Relaxed point defects in Sr3La3Sc3SiGe2O18 (P3)

Each is one defect in a periodic cell, named by the atoms that it adds and removes. Nearby atoms may have rearranged, and its site needn't be the most stable one. Unless it was free, the lattice is the bulk crystal's, which may come from another functional.

One interstitial H atom (Ge4HLa6O36Sc6Si2Sr6, net moment 1 μB), relaxed in r2SCAN with the lattice free:
61
Lattice="-2.7541 -4.7877 0.0086 -5.5429 0.0201 -0.0027 -0.013 0.0555 -27.0394" pbc="T T T"
La -5.49 -3.024 -26.078
O -2.458 -2.988 -25.97
O -4.14 -0.901 -25.938
O -1.515 -0.52 -25.7
Ge -2.798 -1.596 -24.778
H -6.169 -4.081 -24.325
O -4.184 -2.599 -23.925
Sr -0.096 0.015 -23.608
O -1.541 -2.212 -23.514
O -3.09 -0.276 -23.399
Sc -5.568 -3.135 -22.49
O -4.066 -4.096 -21.36
O -5.311 -1.399 -21.359
La -2.773 -1.594 -21.337
O -7.068 -3.807 -21.173
Si -0.018 0.035 -20.279
O -1.303 -0.876 -19.369
O -2.988 -3.331 -19.153
Sr -5.551 -3.152 -19.157
O -4.285 -0.606 -19.159
Sc -2.781 -1.563 -18.06
La -5.535 0.049 -16.969
O -5.205 -4.642 -16.917
O -6.913 -2.545 -16.95
O -4.28 -2.136 -16.753
Ge -5.554 -3.15 -15.779
O -6.883 -4.148 -14.878
Sr -2.799 -1.563 -14.658
O -4.232 -3.774 -14.587
O -5.835 -1.684 -14.624
Sc -0.016 0.021 -13.537
La -5.512 -3.145 -12.392
O -2.416 -3.057 -12.382
O -4.15 -0.984 -12.419
O -1.519 -0.534 -12.219
Ge -2.773 -1.562 -11.259
O -4.093 -2.547 -10.315
Sr -2.775 -4.761 -10.108
O -1.441 -2.188 -10.07
O -3.046 -0.088 -10.101
Sc -5.543 -3.16 -8.98
O -4.088 -4.173 -7.869
La -2.755 -1.56 -7.912
O -5.261 -1.408 -7.848
O -7.088 -3.796 -7.726
Si -2.761 -4.757 -6.779
O -1.266 -0.89 -5.865
O -2.993 -3.313 -5.707
Sr -5.544 -3.147 -5.674
O -4.253 -0.561 -5.679
Sc -2.773 -1.563 -4.603
La -8.283 -4.737 -3.456
O -6.929 -2.573 -3.467
O -5.204 -4.654 -3.431
O -4.286 -2.141 -3.307
Ge -5.543 -3.149 -2.321
O -6.844 -4.122 -1.357
O -5.803 -1.635 -1.197
Sr -2.782 -1.548 -1.189
O -4.191 -3.773 -1.143
Sc -2.753 -4.753 -0.008
